Relaxed structures: C2/m Hf2Te(001) on Im-3m W(110)

3 cells of Hf2Te(001) on 12 of W(110), with [130] along [2-21]; the film is strained by +2.1% and −2.3% in the plane and +0.5% along its normal. The learned potential PET-MAD placed the film on the substrate, for up to three pairs of terminations. DFT then relaxed up to 6 Å on each side of the interface, with the rest of the substrate held and the rest of the film rigid, and the same atoms of each slab alone.

The interface (48 Hf, 24 Te and 72 W atoms), relaxed in r2SCAN+rVV10:
144
Lattice="-5.4713 7.7376 0 -5.4713 -7.7376 0 0 0 44.8" pbc="T T F"
W -4.559 -6.445 6.89
W -8.206 -3.866 6.89
W -5.47 -3.866 6.89
W -2.735 -3.866 6.89
W -9.118 -1.287 6.89
W -6.382 -1.287 6.89
W -3.647 -1.287 6.89
W -0.911 -1.287 6.89
W -7.294 1.292 6.89
W -4.559 1.292 6.89
W -1.823 1.292 6.89
W -5.47 3.872 6.89
W -5.47 -7.736 9.041
W -6.382 -5.157 9.041
W -3.646 -5.157 9.041
W -7.294 -2.578 9.041
W -4.558 -2.578 9.041
W -1.823 -2.578 9.041
W -8.206 0.001 9.041
W -5.47 0.001 9.041
W -2.734 0.001 9.041
W -6.382 2.581 9.041
W -3.646 2.581 9.041
W -4.558 5.16 9.041
W -4.559 -6.448 11.269
W -5.471 -3.869 11.269
W -2.736 -3.869 11.269
W -9.119 -1.29 11.269
W -6.383 -1.29 11.269
W -3.648 -1.29 11.269
W -0.912 -1.29 11.269
W -7.295 1.29 11.269
W -4.559 1.29 11.269
W -1.824 1.29 11.269
W -5.471 3.869 11.269
W -2.736 3.869 11.269
W -6.387 -5.158 13.509
W -7.296 -2.583 13.51
W -4.559 -2.582 13.499
W -1.823 -2.575 13.506
W -8.214 -0.007 13.5
W -5.468 -0.003 13.497
W -2.732 0.003 13.506
W -0.005 -0.002 13.514
W -9.118 2.578 13.504
W -6.38 2.585 13.498
W -3.649 2.59 13.51
W -4.559 5.16 13.513
W -4.569 -6.459 15.724
W -5.464 -3.865 15.733
W -6.385 -1.3 15.724
W -3.637 -1.279 15.737
W -7.302 1.265 15.696
W -4.57 1.286 15.714
W -1.835 1.293 15.748
W -8.193 3.877 15.72
W -8.203 -3.856 15.768
W -9.119 -1.31 15.764
W -5.477 3.881 15.755
W -6.377 6.448 15.769
W -3.673 -5.151 17.873
W -4.503 -2.555 17.897
W -8.195 -0.013 17.868
W -5.462 -0.016 17.879
W -2.748 -0.011 17.901
W -0.013 -0.012 17.912
W -6.429 2.528 17.862
W -3.706 2.592 17.93
W -6.396 -5.138 17.963
W -7.22 -2.563 18.025
W -7.267 5.146 18.004
W -4.544 5.168 18.078
Hf -4.756 -4.1 20.319
Te -4.417 1.18 20.279
Te -8.151 1.535 20.302
Hf -6.052 3.64 20.344
Te -0.861 1.194 20.392
Hf -2.668 3.59 20.363
Te -2.646 -2.103 20.883
Te -6.399 -1.88 20.936
Te -4.432 5.851 20.983
Hf -2.662 0.56 22.501
Hf -9.939 0.702 22.498
Hf -6.304 0.669 22.462
Hf -6.366 -4.554 22.905
Hf -4.428 3.135 22.886
Hf -8.126 3.195 22.878
Hf -4.512 -2.043 23.241
Hf -8.138 -2.014 23.289
Hf -6.296 5.695 23.255
Hf -8.13 0.669 24.852
Hf -4.482 0.669 24.852
Hf -0.835 0.669 24.852
Hf -4.482 -4.537 25.259
Hf -6.306 3.201 25.259
Hf -2.658 3.201 25.259
Hf -6.306 -1.941 25.671
Hf -2.658 -1.941 25.671
Hf -4.482 5.797 25.671
Te -9.953 0.665 27.139
Te -6.305 0.665 27.139
Te -2.658 0.665 27.139
Hf -6.304 -4.951 27.838
Te -8.128 -2.72 27.787
Te -4.481 -2.72 27.787
Hf -8.128 2.786 27.838
Hf -4.48 2.786 27.838
Te -6.304 5.017 27.787
Te -6.305 -6.192 30.442
Hf -8.131 -3.964 30.394
Hf -4.484 -3.964 30.394
Te -8.129 1.545 30.442
Te -4.481 1.545 30.442
Hf -6.307 3.773 30.394
Te -6.306 -1.841 31.096
Te -2.659 -1.841 31.096
Te -4.482 5.897 31.096
Hf -9.953 0.764 32.562
Hf -6.306 0.764 32.562
Hf -2.658 0.764 32.562
Hf -6.305 -4.37 32.971
Hf -8.129 3.367 32.971
Hf -4.481 3.367 32.971
Hf -8.129 -1.835 33.382
Hf -4.481 -1.835 33.382
Hf -6.305 5.902 33.382
Hf -8.131 0.753 34.938
Hf -4.484 0.753 34.938
Hf -0.836 0.753 34.938
Hf -4.482 -4.457 35.322
Hf -6.305 3.28 35.322
Hf -2.658 3.28 35.322
Hf -6.306 -1.927 35.767
Hf -2.658 -1.927 35.767
Hf -4.482 5.811 35.767
Te -9.955 0.685 37.28
Te -6.307 0.685 37.28
Te -2.66 0.685 37.28
Hf -6.308 -4.86 37.588
Hf -8.132 2.878 37.588
Hf -4.484 2.878 37.588
Te -8.128 -2.696 37.975
Te -4.481 -2.696 37.975
Te -6.305 5.042 37.975

The strained slab of C2/m Hf2Te(001) alone (48 Hf and 24 Te atoms), relaxed in r2SCAN+rVV10:
72
Lattice="-5.4713 7.7376 0 -5.4713 -7.7376 0 0 0 32" pbc="T T F"
Te -6.326 -6.224 7.145
Te -8.15 1.513 7.146
Te -4.503 1.514 7.145
Hf -4.501 -4.03 7.448
Hf -6.327 3.708 7.448
Hf -2.679 3.708 7.448
Te -6.326 -1.836 7.835
Te -2.679 -1.835 7.835
Te -4.503 5.902 7.835
Hf -9.974 0.797 9.354
Hf -6.326 0.797 9.354
Hf -2.679 0.797 9.354
Hf -6.327 -4.405 9.742
Hf -8.15 3.333 9.742
Hf -4.502 3.333 9.742
Hf -8.15 -1.945 10.146
Hf -4.502 -1.945 10.147
Hf -6.326 5.793 10.147
Hf -8.15 0.615 11.737
Hf -4.502 0.615 11.737
Hf -0.855 0.615 11.737
Hf -4.502 -4.591 12.144
Hf -6.326 3.147 12.144
Hf -2.679 3.147 12.144
Hf -6.326 -1.995 12.556
Hf -2.679 -1.995 12.556
Hf -4.502 5.743 12.556
Te -9.973 0.611 14.024
Te -6.325 0.611 14.024
Te -2.678 0.611 14.024
Hf -6.325 -5.005 14.723
Te -8.149 -2.774 14.672
Te -4.501 -2.774 14.672
Hf -8.148 2.732 14.723
Hf -4.501 2.732 14.723
Te -6.325 4.963 14.672
Te -6.326 -6.246 17.327
Hf -4.504 -4.018 17.279
Te -8.149 1.492 17.327
Te -4.502 1.492 17.327
Hf -6.328 3.719 17.279
Hf -2.68 3.72 17.279
Te -6.326 -1.895 17.981
Te -2.679 -1.895 17.981
Te -4.503 5.843 17.981
Hf -9.974 0.71 19.447
Hf -6.326 0.71 19.447
Hf -2.678 0.71 19.447
Hf -6.325 -4.424 19.856
Hf -8.149 3.314 19.856
Hf -4.502 3.314 19.856
Hf -8.149 -1.889 20.267
Hf -4.502 -1.889 20.267
Hf -6.325 5.848 20.267
Hf -8.152 0.699 21.823
Hf -4.504 0.699 21.823
Hf -0.857 0.699 21.823
Hf -4.502 -4.511 22.207
Hf -6.326 3.226 22.207
Hf -2.678 3.226 22.207
Hf -6.326 -1.981 22.652
Hf -2.678 -1.981 22.652
Hf -4.502 5.757 22.652
Te -9.975 0.631 24.165
Te -6.328 0.632 24.165
Te -2.68 0.632 24.165
Hf -6.328 -4.913 24.474
Hf -8.152 2.824 24.474
Hf -4.504 2.824 24.474
Te -8.149 -2.75 24.86
Te -4.501 -2.75 24.86
Te -6.325 4.988 24.86
